Relaxed structures from a DFT study of ScCp3 adsorbed on Al/Sc-terminated Al3Sc(111)

They can include metastable forms and reference structures, such as a clean host or a free molecule. Learned potentials proposed many of the starting structures, and made any amorphous part.

A slab (Al84C15H15Sc29), relaxed in rev-vdW-DF2 with the first 56 atoms held:
143
Lattice="15.3199 0 0 -7.66 13.2674 0 0 0 27.5" pbc="T T F"
Sc 0 0 6
Al 7.66 0 6
Al 2.736 0.948 6
Al 10.396 0.948 6
Sc 5.471 1.895 6
Al 13.131 1.895 6
Al 0.547 2.843 6
Al 8.207 2.843 6
Al 3.283 3.791 6
Sc 10.943 3.791 6
Al -1.641 4.738 6
Al 6.019 4.738 6
Sc 1.094 5.686 6
Al 8.754 5.686 6
Al -3.83 6.634 6
Al 3.83 6.634 6
Al -1.094 7.581 6
Sc 6.566 7.581 6
Al 1.641 8.529 6
Al 9.301 8.529 6
Sc -3.283 9.477 6
Al 4.377 9.477 6
Al -0.547 10.424 6
Al 7.113 10.424 6
Al -5.471 11.372 6
Sc 2.189 11.372 6
Al -2.736 12.32 6
Al 4.924 12.32 6
Al 6.019 0.316 8.364
Al 13.678 0.316 8.364
Al 1.094 1.264 8.364
Sc 8.754 1.264 8.364
Al 3.83 2.211 8.364
Al 11.49 2.211 8.364
Sc -1.094 3.159 8.364
Al 6.566 3.159 8.364
Al 1.641 4.107 8.364
Al 9.301 4.107 8.364
Sc 4.377 5.054 8.364
Al 12.037 5.054 8.364
Al -0.547 6.002 8.364
Al 7.113 6.002 8.364
Al 2.189 6.95 8.364
Sc 9.848 6.95 8.364
Al -2.736 7.897 8.364
Al 4.924 7.897 8.364
Sc 0 8.845 8.364
Al 7.66 8.845 8.364
Al -4.924 9.793 8.364
Al 2.736 9.793 8.364
Al -2.189 10.74 8.364
Sc 5.471 10.74 8.364
Al 0.547 11.688 8.364
Al 8.207 11.688 8.364
Sc -4.377 12.636 8.364
Al 3.283 12.636 8.364
Sc 12.046 0.645 10.708
Sc 2.189 2.53 10.729
Sc 7.663 4.42 10.731
Sc -2.185 6.326 10.731
Sc 3.286 8.205 10.711
Sc 8.748 10.111 10.731
Sc -1.102 12.007 10.709
Al 4.349 0.614 10.771
Al -0.551 1.615 10.776
Al 7.151 1.58 10.766
Al 9.827 2.508 10.77
Al 4.915 3.505 10.774
Al 12.622 3.482 10.778
Al -0.019 4.404 10.779
Al 2.771 5.36 10.779
Al 10.389 5.4 10.774
Al 5.455 6.29 10.778
Al 0.536 7.297 10.768
Al 8.241 7.259 10.777
Al -4.4 8.193 10.778
Al -1.604 9.152 10.77
Al 6.012 9.19 10.762
Al 1.109 10.124 10.839
Al -3.849 11.082 10.768
Al 3.816 11.064 10.837
Al 6.544 11.98 10.771
Al -5.985 12.949 10.781
Al 1.654 12.936 10.832
Sc 0.005 0.007 13.065
Al 7.637 0.085 13.12
Al 10.381 1.026 13.136
Sc 5.463 1.905 13.056
Sc 10.945 3.804 13.064
Sc 1.092 5.68 13.063
Sc 6.574 7.58 13.061
Al 1.591 8.473 13.141
Sc -3.293 9.478 13.057
Al 4.461 9.465 13.126
Al -0.6 10.366 13.132
Al 4.992 12.317 13.139
Al -2.764 12.327 13.229
Al 2.737 0.934 13.273
Al 13.143 1.917 13.268
Al 8.209 2.836 13.275
Al 0.529 2.851 13.266
Al 3.297 3.813 13.269
Al -1.636 4.726 13.27
Al 6 4.747 13.271
Al 8.766 5.708 13.266
Al 3.83 6.625 13.272
Al 11.472 6.643 13.267
Al -1.087 7.599 13.277
Al 9.309 8.514 13.265
Al 7.098 10.432 13.264
Al -5.463 11.392 13.273
Sc 2.189 11.373 13.615
H 0.097 10.635 15.78
C 3.439 10.941 15.828
C 3.031 12.299 15.841
H -1.445 12.626 15.831
H 0.99 13.235 15.766
H 2.273 9.036 15.917
C 2.283 10.122 15.853
H 4.467 10.589 15.876
C 1.131 10.967 15.892
C 1.602 12.339 15.887
H 3.689 13.163 15.898
C -1.432 12.613 16.921
H 6.926 1.411 17.415
H -2.135 10.545 17.4
C -1.794 11.52 17.748
C 6.603 0.427 17.756
Sc 0.611 11.917 18.167
H 2.918 9.787 18.482
H 3.718 12.359 18.49
C 6.471 0.007 19.104
C 2.482 10.588 19.071
C -1.645 11.926 19.1
C 2.903 11.942 19.076
H 6.669 0.613 19.985
C 1.399 10.463 19.984
H -1.857 11.319 19.977
C 2.081 12.654 19.992
H 9.813 0.448 20.224
H 0.857 9.547 20.211
C 1.166 11.736 20.564
H 0.403 11.971 21.301

A slab (Al84C15H15Sc29), relaxed in rev-vdW-DF2 with the first 56 atoms held:
143
Lattice="15.3199 0 0 -7.66 13.2674 0 0 0 27.5" pbc="T T F"
Sc 0 0 6
Al 7.66 0 6
Al 2.736 0.948 6
Al 10.396 0.948 6
Sc 5.471 1.895 6
Al 13.131 1.895 6
Al 0.547 2.843 6
Al 8.207 2.843 6
Al 3.283 3.791 6
Sc 10.943 3.791 6
Al -1.641 4.738 6
Al 6.019 4.738 6
Sc 1.094 5.686 6
Al 8.754 5.686 6
Al -3.83 6.634 6
Al 3.83 6.634 6
Al -1.094 7.581 6
Sc 6.566 7.581 6
Al 1.641 8.529 6
Al 9.301 8.529 6
Sc -3.283 9.477 6
Al 4.377 9.477 6
Al -0.547 10.424 6
Al 7.113 10.424 6
Al -5.471 11.372 6
Sc 2.189 11.372 6
Al -2.736 12.32 6
Al 4.924 12.32 6
Al 6.019 0.316 8.364
Al 13.678 0.316 8.364
Al 1.094 1.264 8.364
Sc 8.754 1.264 8.364
Al 3.83 2.211 8.364
Al 11.49 2.211 8.364
Sc -1.094 3.159 8.364
Al 6.566 3.159 8.364
Al 1.641 4.107 8.364
Al 9.301 4.107 8.364
Sc 4.377 5.054 8.364
Al 12.037 5.054 8.364
Al -0.547 6.002 8.364
Al 7.113 6.002 8.364
Al 2.189 6.95 8.364
Sc 9.848 6.95 8.364
Al -2.736 7.897 8.364
Al 4.924 7.897 8.364
Sc 0 8.845 8.364
Al 7.66 8.845 8.364
Al -4.924 9.793 8.364
Al 2.736 9.793 8.364
Al -2.189 10.74 8.364
Sc 5.471 10.74 8.364
Al 0.547 11.688 8.364
Al 8.207 11.688 8.364
Sc -4.377 12.636 8.364
Al 3.283 12.636 8.364
Sc 12.041 0.639 10.732
Sc 2.192 2.523 10.708
Sc 7.655 4.424 10.732
Sc -2.198 6.321 10.713
Sc 3.293 8.226 10.71
Sc 8.757 10.111 10.729
Sc -1.09 12.002 10.73
Al 4.364 0.604 10.772
Al -0.56 1.612 10.765
Al 7.15 1.573 10.778
Al 9.828 2.506 10.779
Al 4.918 3.509 10.764
Al 12.619 3.468 10.769
Al 0.013 4.439 10.835
Al 2.72 5.381 10.835
Al 10.377 5.398 10.775
Al 5.45 6.294 10.773
Al 0.558 7.252 10.833
Al 8.24 7.263 10.78
Al -4.404 8.193 10.78
Al -1.607 9.161 10.764
Al 6.017 9.197 10.777
Al 1.074 10.089 10.768
Al -3.838 11.086 10.775
Al 3.868 11.062 10.778
Al 6.547 11.983 10.778
Al -5.984 12.941 10.772
Al 1.636 12.981 10.774
Sc 5.479 1.892 13.057
Al 0.497 2.783 13.128
Al 3.364 3.783 13.124
Sc 10.934 3.79 13.062
Al -1.695 4.682 13.135
Al 3.902 6.634 13.141
Sc 6.575 7.587 13.064
Al -1.124 7.67 13.124
Al 1.628 8.605 13.139
Sc -3.288 9.487 13.062
Sc 2.195 11.383 13.062
Sc 7.661 13.26 13.056
Al 2.741 0.926 13.233
Al 7.673 0.021 13.266
Al 10.378 0.954 13.268
Al 13.143 1.91 13.277
Al 8.213 2.827 13.266
Al 6.007 4.743 13.274
Al 8.767 5.707 13.27
Al 11.476 6.639 13.272
Al 9.308 8.514 13.271
Al 4.394 9.496 13.269
Al -0.539 10.416 13.262
Al 7.099 10.432 13.269
Al -5.456 11.391 13.271
Al -2.751 12.328 13.271
Al 4.933 12.305 13.271
Sc 1.084 5.696 13.603
H 0.549 3.543 15.756
H 3.037 4.71 15.788
C -0.197 5.662 15.82
C 1.887 6.637 15.841
C 0.495 6.898 15.803
H 0.035 7.884 15.847
H 2.791 2.259 15.878
C 0.766 4.606 15.877
C 2.079 5.221 15.893
H -1.277 5.536 15.872
H 2.675 7.385 15.904
C 2.69 2.254 16.964
H 0.676 1.331 17.264
H 4.625 3.152 17.636
C 1.579 1.764 17.695
C 3.656 2.721 17.89
Sc 1.685 4.189 18.174
H -0.744 6.194 18.409
H 1.696 7.33 18.489
C 0.09 5.871 19.025
C 1.857 1.926 19.077
C 1.376 6.468 19.067
C 3.145 2.518 19.198
H 1.206 1.636 19.899
C 0.082 4.784 19.941
C 2.162 5.749 20.01
H 3.655 2.759 20.127
H -0.761 4.125 20.143
H 3.197 5.962 20.274
C 1.356 4.722 20.56
H 1.665 3.999 21.309

A slab (Al84C15H15Sc29), relaxed in rev-vdW-DF2 with the first 56 atoms held:
143
Lattice="15.3199 0 0 -7.66 13.2674 0 0 0 27.5" pbc="T T F"
Sc 0 0 6
Al 7.66 0 6
Al 2.736 0.948 6
Al 10.396 0.948 6
Sc 5.471 1.895 6
Al 13.131 1.895 6
Al 0.547 2.843 6
Al 8.207 2.843 6
Al 3.283 3.791 6
Sc 10.943 3.791 6
Al -1.641 4.738 6
Al 6.019 4.738 6
Sc 1.094 5.686 6
Al 8.754 5.686 6
Al -3.83 6.634 6
Al 3.83 6.634 6
Al -1.094 7.581 6
Sc 6.566 7.581 6
Al 1.641 8.529 6
Al 9.301 8.529 6
Sc -3.283 9.477 6
Al 4.377 9.477 6
Al -0.547 10.424 6
Al 7.113 10.424 6
Al -5.471 11.372 6
Sc 2.189 11.372 6
Al -2.736 12.32 6
Al 4.924 12.32 6
Al 6.019 0.316 8.364
Al 13.678 0.316 8.364
Al 1.094 1.264 8.364
Sc 8.754 1.264 8.364
Al 3.83 2.211 8.364
Al 11.49 2.211 8.364
Sc -1.094 3.159 8.364
Al 6.566 3.159 8.364
Al 1.641 4.107 8.364
Al 9.301 4.107 8.364
Sc 4.377 5.054 8.364
Al 12.037 5.054 8.364
Al -0.547 6.002 8.364
Al 7.113 6.002 8.364
Al 2.189 6.95 8.364
Sc 9.848 6.95 8.364
Al -2.736 7.897 8.364
Al 4.924 7.897 8.364
Sc 0 8.845 8.364
Al 7.66 8.845 8.364
Al -4.924 9.793 8.364
Al 2.736 9.793 8.364
Al -2.189 10.74 8.364
Sc 5.471 10.74 8.364
Al 0.547 11.688 8.364
Al 8.207 11.688 8.364
Sc -4.377 12.636 8.364
Al 3.283 12.636 8.364
Sc 12.037 0.634 10.728
Sc 2.183 2.529 10.719
Sc 7.667 4.431 10.717
Sc -2.188 6.321 10.73
Sc 3.287 8.21 10.732
Sc 8.756 10.112 10.729
Sc -1.092 11.996 10.704
Al 4.389 0.645 10.83
Al -0.562 1.607 10.776
Al 7.097 1.587 10.827
Al 9.829 2.499 10.772
Al 4.935 3.461 10.831
Al 12.619 3.473 10.78
Al -0.026 4.402 10.779
Al 2.771 5.37 10.763
Al 10.392 5.404 10.777
Al 5.449 6.295 10.772
Al 0.538 7.294 10.773
Al 8.244 7.268 10.779
Al -4.396 8.192 10.779
Al -1.606 9.15 10.78
Al 6.012 9.19 10.774
Al 1.079 10.079 10.777
Al 3.866 11.05 10.778
Al -3.844 11.083 10.763
Al 6.545 11.983 10.779
Al -5.983 12.942 10.768
Al 1.64 12.979 10.755
Sc 15.313 0 13.062
Al 2.69 0.879 13.134
Al 8.287 2.829 13.137
Sc 10.953 3.796 13.064
Al 3.255 3.884 13.126
Sc 1.088 5.7 13.059
Sc 6.57 7.593 13.062
Sc -3.285 9.47 13.063
Sc 2.197 11.371 13.059
Al -2.792 12.254 13.116
Al 0.083 13.26 13.091
Al 5.998 4.808 13.156
Al 10.393 0.954 13.264
Al 13.147 1.917 13.272
Al 0.539 2.852 13.276
Al -1.635 4.724 13.271
Al 8.765 5.703 13.278
Al 3.839 6.626 13.266
Al 11.475 6.641 13.272
Al -1.08 7.605 13.27
Al 1.624 8.541 13.272
Al 9.307 8.512 13.268
Al 4.39 9.499 13.267
Al -0.547 10.422 13.271
Al 7.093 10.431 13.266
Al -5.468 11.383 13.27
Al 4.931 12.306 13.267
Sc 5.464 1.897 13.602
H -1.672 12.958 15.709
C 5.698 0.736 15.84
C 4.359 1.239 15.816
H 7.673 1.862 15.781
C 4.413 2.654 15.833
H 0.834 12.703 15.811
H 3.458 0.63 15.863
C 6.588 1.881 15.885
C 5.773 3.054 15.871
H 3.553 3.319 15.899
H 6.137 4.076 15.96
C 0.807 12.698 16.902
H 9.776 1.166 17.426
H -0.507 10.946 17.351
C 0.1 11.775 17.714
C 9.141 0.343 17.753
Sc 6.726 0.713 18.142
H 3.617 1.173 18.451
H 5.121 3.408 18.484
C 4.513 1.331 19.044
C 5.304 2.508 19.063
C 0.34 12.113 19.071
C 1.194 13.251 19.095
C 5.092 0.399 19.949
H -0.05 11.587 19.939
H 9.234 0.48 19.985
C 6.369 2.305 19.982
H 7.149 3.025 20.226
H -2.942 12.667 20.165
C 6.226 1.01 20.54
H 6.884 0.556 21.276

A slab (Al84C15H15Sc29), relaxed in rev-vdW-DF2 with the first 56 atoms held:
143
Lattice="15.3199 0 0 -7.66 13.2674 0 0 0 27.5" pbc="T T F"
Sc 0 0 6
Al 7.66 0 6
Al 2.736 0.948 6
Al 10.396 0.948 6
Sc 5.471 1.895 6
Al 13.131 1.895 6
Al 0.547 2.843 6
Al 8.207 2.843 6
Al 3.283 3.791 6
Sc 10.943 3.791 6
Al -1.641 4.738 6
Al 6.019 4.738 6
Sc 1.094 5.686 6
Al 8.754 5.686 6
Al -3.83 6.634 6
Al 3.83 6.634 6
Al -1.094 7.581 6
Sc 6.566 7.581 6
Al 1.641 8.529 6
Al 9.301 8.529 6
Sc -3.283 9.477 6
Al 4.377 9.477 6
Al -0.547 10.424 6
Al 7.113 10.424 6
Al -5.471 11.372 6
Sc 2.189 11.372 6
Al -2.736 12.32 6
Al 4.924 12.32 6
Al 6.019 0.316 8.364
Al 13.678 0.316 8.364
Al 1.094 1.264 8.364
Sc 8.754 1.264 8.364
Al 3.83 2.211 8.364
Al 11.49 2.211 8.364
Sc -1.094 3.159 8.364
Al 6.566 3.159 8.364
Al 1.641 4.107 8.364
Al 9.301 4.107 8.364
Sc 4.377 5.054 8.364
Al 12.037 5.054 8.364
Al -0.547 6.002 8.364
Al 7.113 6.002 8.364
Al 2.189 6.95 8.364
Sc 9.848 6.95 8.364
Al -2.736 7.897 8.364
Al 4.924 7.897 8.364
Sc 0 8.845 8.364
Al 7.66 8.845 8.364
Al -4.924 9.793 8.364
Al 2.736 9.793 8.364
Al -2.189 10.74 8.364
Sc 5.471 10.74 8.364
Al 0.547 11.688 8.364
Al 8.207 11.688 8.364
Sc -4.377 12.636 8.364
Al 3.283 12.636 8.364
Sc 12.028 0.634 10.714
Sc 2.197 2.539 10.711
Sc 7.662 4.426 10.729
Sc -2.184 6.316 10.73
Sc 3.286 8.219 10.731
Sc 8.757 10.103 10.706
Sc -1.099 12.006 10.732
Al 4.356 0.607 10.772
Al -0.537 1.566 10.834
Al 7.146 1.577 10.78
Al 9.821 2.507 10.78
Al 4.921 3.511 10.777
Al 12.618 3.475 10.764
Al -0.021 4.402 10.769
Al 2.773 5.375 10.778
Al 10.387 5.4 10.775
Al 5.453 6.298 10.778
Al 0.541 7.295 10.774
Al 8.242 7.255 10.775
Al -4.391 8.185 10.773
Al -1.605 9.154 10.778
Al 6.005 9.192 10.765
Al 1.073 10.088 10.779
Al 3.865 11.049 10.77
Al -3.835 11.088 10.761
Al 6.578 12.02 10.835
Al -6.035 12.961 10.832
Al 1.623 12.979 10.775
Al 2.812 0.945 13.136
Sc 5.481 1.902 13.065
Al 13.102 1.984 13.124
Al 0.531 2.915 13.144
Sc 10.937 3.803 13.061
Sc 1.099 5.696 13.062
Sc 6.565 7.575 13.059
Sc -3.276 9.475 13.058
Al 7.063 10.365 13.129
Al -5.389 11.368 13.111
Sc 2.18 11.371 13.061
Al 4.874 12.261 13.138
Al 9.302 8.512 13.244
Al 7.673 0.021 13.271
Al 10.384 0.954 13.273
Al 8.214 2.828 13.271
Al 3.296 3.81 13.271
Al -1.634 4.729 13.264
Al 6.004 4.747 13.269
Al 8.768 5.705 13.271
Al 3.837 6.618 13.269
Al 11.473 6.644 13.271
Al -1.082 7.603 13.266
Al 1.623 8.535 13.267
Al 4.386 9.491 13.274
Al -0.542 10.409 13.267
Al -2.745 12.325 13.274
Sc 15.309 0.008 13.607
C 0.653 1.058 15.836
C 14.555 1.095 15.819
H 7.478 11.058 15.771
H -5.569 12.603 15.765
C 6.408 13.033 15.841
H 1.315 1.92 15.898
H 13.947 1.996 15.872
H -5.538 10.064 15.852
C 7.527 12.143 15.88
H 5.363 12.738 15.906
C -6.593 12.958 15.881
C -5.546 10.098 16.943
H -3.745 11.339 17.402
H 7.979 8.867 17.457
C 8.827 9.467 17.788
C -4.601 10.768 17.759
Sc -6.765 11.895 18.168
H 13.475 0.168 18.464
H 0.354 1.722 18.468
C 14.37 0.004 19.056
C 0.207 0.823 19.06
C 9.188 9.742 19.132
C -4.961 10.549 19.114
C 1.134 0.267 19.983
H 8.668 9.386 20.018
H -4.427 10.92 19.986
C 6.922 12.209 19.977
H 2.12 0.665 20.218
H 6.218 11.412 20.207
C -7.118 12.384 20.561
H -6.662 11.737 21.304
